Relaxed point defects in Cu2MoS4 (I-42m)

Each is one defect in a periodic cell, named by the atoms that it adds and removes. Nearby atoms may have rearranged, and its site needn't be the most stable one. Unless it was free, the lattice is the bulk crystal's, which may come from another functional.

W in place of one Cu atom (Cu15Mo8S32W, charge +3), relaxed in r2SCAN+rVV10:
56
Lattice="-10.7349 0 0 0 -10.7349 0 -5.3674 -5.3674 10.0857" pbc="T T T"
Mo -5.353 -10.725 0.015
Cu -5.376 -8.053 -0.001
W -0.016 -8.049 0.012
Cu -8.03 -5.371 0.023
Mo -5.366 -5.376 0
Mo 0.001 -5.297 -0.001
Cu -2.681 -10.683 0.089
S -9.419 -9.397 1.272
S -4.102 -9.42 1.333
S -6.66 -6.669 1.293
S -1.314 -6.7 1.307
S -9.433 -4.073 1.288
S -4.056 -4.093 1.266
S -6.667 -1.286 1.268
S -1.261 -1.29 1.293
S -9.346 -12.123 3.749
S -3.98 -12.126 3.746
S -6.76 -3.974 3.746
S -12.149 -9.333 3.782
S -6.772 -9.341 3.767
S -9.36 -6.756 3.769
S -3.988 -6.761 3.777
S -12.124 -3.971 3.761
Cu -10.735 -13.41 5.037
Mo -2.688 -13.411 5.037
Cu -8.055 -10.736 5.043
Cu -2.695 -10.731 5.041
Mo -8.066 -8.055 5.046
Cu -5.376 -8.05 5.044
Cu -13.409 -5.362 5.039
Cu -8.041 -5.365 5.031
Mo -8.055 -2.684 5.026
Cu -5.365 -2.677 5.027
Cu -10.743 -8.047 5.052
Mo -2.702 -8.046 5.07
S -12.135 -12.118 6.32
S -6.765 -12.133 6.315
S -9.355 -9.347 6.33
S -3.997 -9.347 6.342
S -12.135 -6.753 6.34
S -6.779 -6.765 6.33
S -9.344 -3.974 6.31
S -3.97 -3.967 6.324
S -11.99 -14.828 8.764
S -6.663 -14.752 8.776
S -14.811 -12.102 8.791
S -9.468 -12.03 8.773
S -12.033 -9.444 8.814
S -6.649 -9.443 8.776
S -14.8 -6.693 8.772
S -9.383 -6.642 8.861
Cu -8.072 -10.738 10.026
Cu -13.385 -5.398 10.009
Cu -16.095 -8.054 10.08
Cu -10.715 -8.048 10.069
Mo -16.084 -5.448 10.057

W in place of one Cu atom (Cu15Mo8S32W, charge -1), relaxed in r2SCAN+rVV10:
56
Lattice="-10.7349 0 0 0 -10.7349 0 -5.3674 -5.3674 10.0857" pbc="T T T"
W -10.733 -8.075 0.014
Cu -5.372 -8.06 0.003
Mo -10.733 -5.318 0
Cu -10.736 -2.708 0.005
Cu -5.372 -2.692 0.001
Cu -8.028 -5.318 0.093
Cu -2.698 -0.058 0.067
S -4.092 -9.455 1.302
S -9.433 -9.444 1.278
S -6.629 -6.658 1.317
S -1.319 -6.709 1.264
S -4.052 -4.085 1.26
S -1.277 -1.359 1.331
S -6.666 -1.296 1.278
S -9.465 -4.044 1.352
S -9.33 -12.142 3.735
S -12.139 -9.339 3.744
S -9.331 -6.775 3.74
S -12.145 -3.989 3.745
S -3.98 -12.138 3.755
S -6.759 -9.354 3.769
S -3.99 -6.771 3.765
S -6.755 -3.983 3.758
Cu -8.057 -10.746 5.048
Cu -2.682 -10.741 5.034
Cu -10.737 -8.055 5.027
Mo -8.055 -8.062 5.043
Mo -2.688 -8.06 5.045
Cu -8.052 -5.378 5.037
Cu -2.692 -5.375 5.046
Cu -10.735 -2.697 5.013
Mo -8.053 -2.695 5.034
Mo -2.683 -2.692 5.036
Cu -5.373 -8.064 5.064
Cu -5.368 -2.691 5.052
S -12.116 -12.134 6.308
S -6.771 -12.144 6.336
S -3.966 -9.355 6.338
S -9.353 -9.348 6.326
S -12.126 -6.768 6.323
S -6.775 -6.771 6.338
S -9.353 -3.986 6.313
S -3.967 -3.973 6.341
S -6.627 -9.415 8.727
S -12.014 -14.82 8.779
S -6.677 -14.787 8.816
S -14.777 -12.09 8.842
S -9.463 -12.036 8.777
S -12.044 -9.457 8.812
S -14.807 -6.747 8.757
S -9.435 -6.662 8.81
Cu -8.064 -10.692 9.991
Cu -13.395 -5.432 10.013
Mo -10.729 -10.742 10.082
Mo -5.363 -5.466 10.068
Mo -10.736 -5.376 10.083

W in place of one Cu atom (Cu31Mo16S64W, charge +1), relaxed in r2SCAN+rVV10:
112
Lattice="0 -10.7349 -10.0857 -10.7349 0 -10.0857 10.7349 0 -10.0857" pbc="T T T"
S -1.399 -9.346 -26.506
Cu 0 -8.056 -25.22
S -3.97 -9.343 -23.927
S 1.396 -9.342 -23.931
S -1.395 -6.769 -23.931
S -6.641 -9.453 -21.475
S -1.288 -9.426 -21.465
S 4.091 -9.445 -21.462
S -4.082 -6.66 -21.462
S 1.299 -6.677 -21.465
S -1.28 -4.128 -21.471
Mo -5.355 -10.733 -20.17
Cu -2.678 -10.712 -20.174
Mo 0.004 -10.698 -20.171
Cu 2.687 -10.715 -20.17
Mo 5.363 -10.733 -20.167
Cu -5.368 -8.051 -20.17
Cu 0.005 -8.052 -20.172
Cu 5.375 -8.052 -20.173
Mo -5.354 -5.371 -20.168
Cu -2.678 -5.389 -20.169
Mo 0.005 -5.406 -20.171
Cu 2.689 -5.39 -20.173
Mo 5.364 -5.371 -20.174
Cu 0.005 -2.765 -20.171
Mo 0.003 -0.111 -20.17
S -9.428 -9.411 -18.899
S -4.079 -9.441 -18.88
S 1.299 -9.427 -18.878
S 6.647 -9.449 -18.862
S -6.641 -6.652 -18.862
S -1.289 -6.678 -18.878
S 4.09 -6.662 -18.881
S -4.065 -4.091 -18.879
S 1.293 -4.126 -18.871
S -1.281 -1.355 -18.882
S -6.759 -9.347 -16.415
S -1.398 -9.34 -16.414
S 3.97 -9.342 -16.416
S -9.336 -6.768 -16.421
S -3.969 -6.771 -16.413
S 1.398 -6.773 -16.413
S 6.76 -6.767 -16.413
S -6.763 -3.974 -16.419
S -1.397 -3.977 -16.415
S 3.97 -3.975 -16.418
S -3.971 -1.404 -16.418
S 1.397 -1.403 -16.417
Mo -8.049 -8.058 -15.132
Cu -5.367 -8.057 -15.129
Mo -2.686 -8.058 -15.126
Cu 0 -8.056 -15.124
Mo 2.686 -8.055 -15.126
Cu 5.367 -8.058 -15.128
Mo 8.049 -8.055 -15.13
Cu -8.049 -5.372 -15.133
Cu -2.686 -5.372 -15.126
Cu 2.682 -5.372 -15.13
Cu 8.052 -5.372 -15.129
Mo -8.05 -2.689 -15.129
Cu -5.368 -2.689 -15.13
Mo -2.685 -2.689 -15.128
Cu 0 -2.69 -15.128
Mo 2.686 -2.689 -15.128
Cu 5.367 -2.689 -15.13
Mo 8.05 -2.689 -15.128
Cu -2.689 -0.005 -15.132
Cu 2.684 -0.006 -15.129
S -3.976 -9.348 -13.843
S 1.397 -9.348 -13.838
S -6.765 -6.769 -13.844
S -1.396 -6.766 -13.837
S 3.976 -6.765 -13.844
S -9.339 -3.979 -13.843
S -3.974 -3.976 -13.84
S 1.397 -3.978 -13.839
S 6.763 -3.977 -13.842
S -6.761 -1.402 -13.84
S -1.396 -1.398 -13.843
S 3.973 -1.401 -13.842
S -4.087 -6.652 -11.397
S -6.66 -4.092 -11.376
S 4.084 -4.071 -11.357
S -1.277 -4.017 -11.38
S -9.449 -1.353 -11.375
S -4.067 -1.275 -11.375
S 6.661 -1.297 -11.356
S 1.29 -1.242 -11.387
S -1.307 -9.412 -11.349
S 1.316 -6.698 -11.345
Cu -2.707 -5.318 -10.154
W 0.001 -8.052 -10.082
Mo 0.005 -5.258 -10.087
Cu -5.363 -2.685 -10.108
Cu 5.372 -2.685 -10.062
Cu 0.001 -2.604 -10.088
Cu -8.019 -0.056 -10.146
Cu 2.717 -5.312 -10.019
Cu 8.026 -0.048 -10.021
S -1.305 -6.688 -8.817
S -4.073 -4.073 -8.813
S 1.286 -4.013 -8.796
S -6.651 -1.298 -8.809
S 4.073 -1.279 -8.794
S -1.285 -1.244 -8.787
S -1.398 -3.975 -6.334
S -3.969 -1.404 -6.332
S 1.398 -1.401 -6.33
Cu 0 -2.69 -5.044
Cu -2.685 -0.005 -5.045
Cu 2.688 -0.005 -5.041
S -1.396 -1.399 -3.755

W in place of one Cu atom (Cu31Mo16S64W, atomic moments summing to 0.8 μB), relaxed in r2SCAN+rVV10:
112
Lattice="0 -10.7349 -10.0857 -10.7349 0 -10.0857 10.7349 0 -10.0857" pbc="T T T"
S -1.4 -9.344 -26.511
Cu 0.001 -8.057 -25.225
S -3.969 -9.343 -23.929
S 1.396 -9.343 -23.934
S -1.393 -6.769 -23.934
S -6.65 -9.454 -21.474
S -1.289 -9.422 -21.466
S 4.101 -9.439 -21.462
S -4.089 -6.662 -21.464
S 1.302 -6.679 -21.467
S -1.28 -4.132 -21.468
Mo -5.364 -10.731 -20.172
Cu -2.681 -10.706 -20.174
Mo 0.006 -10.693 -20.172
Cu 2.693 -10.707 -20.172
Mo 5.374 -10.732 -20.169
Cu 0.006 -8.051 -20.172
Cu -5.38 -8.049 -20.171
Cu 5.392 -8.05 -20.171
Mo -5.362 -5.369 -20.17
Cu -2.682 -5.393 -20.172
Mo 0.006 -5.409 -20.171
Cu 2.693 -5.393 -20.172
Cu 0.006 -2.774 -20.171
Mo 0.005 -0.111 -20.173
S 6.66 -9.454 -18.865
S -9.428 -9.434 -18.902
S -4.087 -9.437 -18.881
S 1.303 -9.421 -18.877
S -1.292 -6.681 -18.878
S 4.099 -6.663 -18.88
S -6.649 -6.645 -18.865
S -4.067 -4.089 -18.884
S 1.294 -4.131 -18.874
S -1.275 -1.376 -18.865
S -6.758 -9.347 -16.417
S -1.396 -9.342 -16.413
S 3.97 -9.342 -16.416
S -9.334 -6.77 -16.425
S -3.968 -6.771 -16.413
S 1.397 -6.772 -16.411
S 6.76 -6.767 -16.415
S -6.762 -3.972 -16.421
S -1.397 -3.982 -16.412
S 3.972 -3.976 -16.419
S -3.971 -1.406 -16.42
S 1.4 -1.405 -16.418
Mo -8.049 -8.058 -15.135
Cu -5.367 -8.059 -15.129
Mo -2.685 -8.058 -15.124
Cu 0 -8.057 -15.122
Mo 2.686 -8.055 -15.124
Cu 5.368 -8.057 -15.129
Mo 8.05 -8.055 -15.134
Cu -8.048 -5.373 -15.137
Cu -2.686 -5.373 -15.122
Cu 2.684 -5.372 -15.129
Cu 8.052 -5.371 -15.131
Mo -8.05 -2.689 -15.129
Cu -5.367 -2.689 -15.13
Mo -2.684 -2.689 -15.129
Cu 0.001 -2.691 -15.129
Mo 2.686 -2.689 -15.129
Cu 5.368 -2.689 -15.13
Mo 8.05 -2.689 -15.129
Cu -2.688 -0.004 -15.137
Cu 2.687 -0.006 -15.13
S -3.976 -9.348 -13.842
S 1.4 -9.345 -13.835
S -6.764 -6.769 -13.845
S -1.397 -6.768 -13.835
S 3.977 -6.765 -13.843
S -9.338 -3.983 -13.848
S -3.973 -3.973 -13.839
S 1.399 -3.977 -13.839
S 6.763 -3.977 -13.841
S -6.76 -1.405 -13.838
S -1.395 -1.395 -13.848
S 3.974 -1.401 -13.841
S -4.076 -6.646 -11.393
S -6.657 -4.09 -11.373
S 4.082 -4.072 -11.36
S -1.274 -3.989 -11.395
S -9.45 -1.377 -11.394
S -4.068 -1.274 -11.375
S 6.664 -1.294 -11.362
S 1.293 -1.235 -11.384
S -1.301 -9.428 -11.348
S 1.313 -6.676 -11.346
Cu -2.697 -5.299 -10.159
Cu -8.029 -0.067 -10.155
W 0.004 -8.051 -10.08
Mo -5.361 -5.368 -10.088
Mo 0.005 -5.255 -10.09
Cu -5.363 -2.682 -10.104
Cu 5.373 -2.682 -10.07
Cu 0.004 -2.592 -10.087
Cu 2.707 -5.299 -10.014
Cu 8.04 -0.063 -10.018
S -1.301 -6.665 -8.82
S -4.07 -4.069 -8.812
S 1.283 -3.99 -8.78
S -6.654 -1.296 -8.81
S 4.077 -1.277 -8.799
S -1.284 -1.236 -8.791
S -1.398 -3.974 -6.336
S -3.97 -1.403 -6.333
S 1.399 -1.397 -6.325
Cu -0.001 -2.69 -5.044
Cu -2.686 -0.006 -5.044
Cu 2.689 -0.005 -5.037
S -1.397 -1.401 -3.755

W in place of one Cu atom (Cu15Mo8S32W, charge +1), relaxed in HSE06:
56
Lattice="-10.7349 0 0 0 -10.7349 0 -5.3674 -5.3674 10.0857" pbc="T T T"
W -0.002 -8.061 0.003
Cu -5.363 -2.693 -0.001
Mo -10.731 -0.082 0.002
Mo -5.364 -0.004 0.002
Cu -2.705 -10.761 0.06
Cu -8.019 -5.348 0.059
S -4.119 -9.474 1.317
S -9.454 -9.394 1.284
S -1.28 -6.714 1.282
S -6.609 -6.64 1.317
S -9.481 -4.101 1.312
S -4.079 -4.119 1.276
S -6.639 -1.268 1.286
S -1.253 -1.288 1.311
S -9.306 -12.166 3.73
S -3.964 -12.164 3.748
S -12.17 -9.325 3.748
S -9.301 -6.816 3.733
S -12.172 -3.958 3.725
S -6.775 -9.338 3.784
S -3.964 -6.804 3.766
S -6.783 -3.965 3.75
Cu -2.697 -10.746 5.038
Cu -10.736 -8.064 5.024
Cu -8.054 -5.388 5.03
Cu -2.684 -5.379 5.036
Cu -10.739 -2.695 5.005
Mo -8.056 -2.705 5.031
Mo -2.688 -2.693 5.03
Cu -8.062 -10.755 5.054
Mo -13.42 -8.06 5.052
Mo -8.052 -8.073 5.053
Cu -5.368 -8.062 5.081
Cu -5.371 -2.699 5.051
S -12.147 -12.167 6.312
S -6.801 -12.181 6.341
S -9.332 -9.331 6.335
S -12.142 -6.792 6.325
S -9.336 -3.97 6.305
S -3.939 -3.958 6.336
S -3.936 -9.327 6.358
S -6.803 -6.797 6.353
S -11.98 -14.849 8.767
S -6.65 -14.768 8.804
S -14.812 -12.1 8.812
S -9.491 -12.009 8.766
S -12.009 -9.482 8.803
S -6.611 -9.474 8.757
S -14.844 -6.65 8.776
S -9.452 -6.633 8.81
Cu -8.071 -10.723 10.016
Cu -13.387 -5.401 10.033
Cu -10.737 -13.428 10.083
Mo -16.096 -10.674 10.08
Mo -10.73 -10.748 10.084
Cu -5.367 -8.062 10.079

W in place of one Cu atom (Cu15Mo8S32W, atomic moments summing to 0.8 μB), relaxed in HSE06:
56
Lattice="-10.7349 0 0 0 -10.7349 0 -5.3674 -5.3674 10.0857" pbc="T T T"
W -10.734 -8.06 0.006
Cu -5.367 -8.06 0
Mo -10.731 -0.083 0.001
Mo -5.364 -0.005 0.001
Cu -8.026 -5.338 0.071
Cu -2.698 -0.039 0.073
S -4.12 -9.478 1.317
S -9.448 -9.421 1.276
S -1.282 -6.688 1.271
S -6.608 -6.637 1.317
S -9.479 -4.079 1.33
S -4.081 -4.113 1.272
S -6.644 -1.269 1.279
S -1.251 -1.309 1.331
S -9.303 -12.167 3.732
S -12.17 -9.325 3.741
S -9.299 -6.817 3.727
S -12.177 -3.963 3.729
S -3.965 -12.17 3.751
S -6.773 -9.339 3.783
S -3.966 -6.804 3.765
S -6.78 -3.962 3.753
Cu -2.693 -10.749 5.034
Mo -13.42 -8.064 5.047
Cu -10.735 -8.064 5.017
Mo -8.052 -8.071 5.049
Cu -8.055 -5.388 5.026
Cu -2.688 -5.382 5.041
Cu -10.739 -2.698 5.002
Mo -8.056 -2.704 5.034
Mo -2.688 -2.697 5.033
Cu -8.06 -10.755 5.057
Cu -5.368 -8.063 5.082
Cu -5.371 -2.7 5.061
S -12.144 -12.168 6.311
S -6.804 -12.182 6.348
S -9.332 -9.328 6.332
S -12.142 -6.798 6.323
S -6.806 -6.797 6.35
S -9.337 -3.972 6.305
S -3.938 -3.958 6.344
S -3.932 -9.331 6.353
S -6.613 -9.444 8.741
S -11.978 -14.847 8.767
S -6.651 -14.788 8.816
S -14.812 -12.073 8.819
S -9.488 -12.006 8.771
S -12.013 -9.484 8.802
S -14.843 -6.675 8.76
S -9.451 -6.633 8.811
Cu -8.065 -10.703 10.005
Cu -13.394 -5.41 10.016
Mo -16.097 -10.67 10.079
Mo -10.73 -10.745 10.084
Cu -10.735 -8.06 10.083
Cu -5.367 -8.061 10.085

W in place of one Cu atom (Cu15Mo8S32W, charge -1), relaxed in HSE06:
56
Lattice="-10.7349 0 0 0 -10.7349 0 -5.3674 -5.3674 10.0857" pbc="T T T"
W -10.732 -8.072 0.014
Cu -5.369 -8.06 0.004
Mo -10.733 -5.32 0
Cu -10.736 -2.707 0.008
Cu -8.031 -5.316 0.102
Cu -2.693 -0.063 0.077
S -4.114 -9.482 1.308
S -9.45 -9.446 1.264
S -1.295 -6.701 1.255
S -6.605 -6.635 1.319
S -4.076 -4.108 1.265
S -6.645 -1.272 1.279
S -1.246 -1.334 1.348
S -9.494 -4.069 1.368
S -9.304 -12.164 3.73
S -3.956 -12.17 3.745
S -12.168 -9.317 3.736
S -9.306 -6.802 3.731
S -12.174 -3.969 3.738
S -6.779 -9.326 3.773
S -3.964 -6.8 3.763
S -6.777 -3.952 3.754
Cu -8.059 -10.744 5.05
Cu -2.685 -10.747 5.029
Cu -10.738 -8.058 5.02
Mo -8.055 -8.058 5.045
Mo -2.687 -8.064 5.045
Cu -8.051 -5.377 5.03
Cu -10.736 -2.698 5.005
Mo -8.052 -2.692 5.034
Mo -2.684 -2.697 5.035
Cu -5.366 -13.424 5.06
Cu -5.37 -8.061 5.075
Cu -2.692 -5.38 5.05
S -12.141 -12.164 6.311
S -6.799 -12.167 6.343
S -9.329 -9.319 6.332
S -3.936 -9.335 6.344
S -12.149 -6.8 6.33
S -6.804 -6.791 6.347
S -9.328 -3.961 6.312
S -3.938 -3.949 6.35
S -6.596 -9.434 8.713
S -14.847 -6.72 8.738
S -11.988 -14.847 8.777
S -6.651 -14.791 8.822
S -14.805 -12.082 8.846
S -9.488 -12.007 8.775
S -12.024 -9.485 8.808
S -9.455 -6.636 8.807
Cu -8.062 -10.681 9.983
Cu -13.399 -5.441 9.998
Mo -10.73 -10.741 10.084
Cu -10.74 -8.06 10.083
Mo -5.365 -5.459 10.071
Mo -10.734 -5.377 10.084

W in place of one Cu atom (Cu15Mo8S32W, charge +3), relaxed in HSE06:
56
Lattice="-10.7349 0 0 0 -10.7349 0 -5.3674 -5.3674 10.0857" pbc="T T T"
Mo -5.352 -10.732 0.016
W -0.009 -8.051 0.012
Cu -8.034 -5.374 0.033
Mo -10.734 -5.297 0.006
Cu -2.68 -10.683 0.093
S -9.453 -9.394 1.284
S -4.129 -9.446 1.337
S -1.277 -6.708 1.311
S -6.632 -6.645 1.299
S -9.466 -4.097 1.301
S -4.074 -4.128 1.269
S -6.642 -1.264 1.274
S -1.227 -1.265 1.299
S -3.941 -12.159 3.728
S -9.318 -12.147 3.728
S -6.795 -3.944 3.717
S -12.177 -9.305 3.778
S -6.806 -9.306 3.753
S -9.332 -6.784 3.752
S -3.956 -6.792 3.763
S -12.15 -3.943 3.758
Cu -10.731 -13.397 5.038
Mo -2.686 -13.413 5.041
Cu -8.05 -10.735 5.039
Cu -2.694 -10.731 5.046
Mo -8.073 -8.054 5.046
Cu -5.38 -8.043 5.047
Cu -13.405 -5.362 5.045
Cu -8.031 -5.364 5.026
Mo -8.056 -2.684 5.014
Cu -5.363 -2.678 5.012
Cu -10.743 -8.037 5.056
Mo -2.705 -8.047 5.073
S -6.792 -12.165 6.314
S -12.167 -12.146 6.337
S -9.328 -9.321 6.337
S -6.817 -6.793 6.345
S -9.311 -3.941 6.312
S -3.945 -3.937 6.335
S -3.97 -9.318 6.353
S -12.173 -6.785 6.361
S -11.962 -14.858 8.759
S -6.637 -14.747 8.782
S -14.845 -12.092 8.788
S -9.499 -12.011 8.764
S -12.015 -9.473 8.811
S -6.618 -9.475 8.771
S -14.826 -6.65 8.768
S -9.402 -6.623 8.859
Cu -8.069 -10.752 10.019
Cu -13.383 -5.385 10.019
Cu -10.748 -13.424 10.084
Mo -10.734 -10.747 10.082
Cu -16.091 -8.053 10.074
Cu -10.713 -8.055 10.072
Mo -16.085 -5.441 10.064

W in place of one Cu atom (Cu15Mo8S32W, charge +2, atomic moments summing to 0.9 μB), loosely relaxed in HSE06:
56
Lattice="-10.7349 0 0 0 -10.7349 0 -5.3674 -5.3674 10.0857" pbc="T T T"
Mo -5.344 -10.727 0.001
Cu -8.025 -5.361 0.031
Cu -2.674 -10.71 0.078
S -4.113 -9.45 1.32
S -9.435 -9.36 1.27
S -1.261 -6.706 1.292
S -6.617 -6.638 1.296
S -9.465 -4.09 1.296
S -4.072 -4.122 1.28
S -6.636 -1.25 1.272
S -1.216 -1.247 1.312
S -3.957 -12.155 3.734
S -9.318 -12.144 3.735
S -9.328 -6.795 3.743
S -12.161 -3.947 3.734
S -6.796 -3.944 3.732
S -12.171 -9.312 3.762
S -6.796 -9.317 3.767
S -3.959 -6.789 3.758
Cu -2.706 -10.734 5.038
Mo -8.061 -8.053 5.05
Cu -10.743 -8.05 5.049
Cu -8.056 -5.368 5.019
Cu -2.681 -5.366 5.036
Cu -10.74 -2.676 5.022
Mo -8.058 -2.685 5.026
Cu -5.373 -2.684 5.029
Mo -2.689 -2.68 5.028
Cu -8.064 -10.735 5.052
Cu -5.377 -8.045 5.055
Mo -2.696 -8.047 5.057
S -6.793 -12.161 6.328
S -12.161 -12.15 6.319
S -9.325 -9.315 6.344
S -3.963 -9.317 6.348
S -12.161 -6.78 6.341
S -6.802 -6.775 6.338
S -9.326 -3.951 6.31
S -3.95 -3.946 6.327
S -11.952 -14.849 8.745
S -6.636 -14.745 8.771
S -14.826 -12.066 8.762
S -9.479 -11.993 8.759
S -12.003 -9.465 8.803
S -6.616 -9.445 8.772
S -14.833 -6.635 8.766
S -9.406 -6.621 8.835
Cu -8.057 -10.73 10.024
Cu -13.375 -5.379 10.005
Cu -10.73 -13.417 10.067
W -5.361 -13.403 10.064
Mo -10.725 -10.738 10.079
Mo -16.093 -10.645 10.073
Cu -16.088 -8.036 10.083
Cu -10.709 -8.049 10.082
Mo -16.078 -5.428 10.069
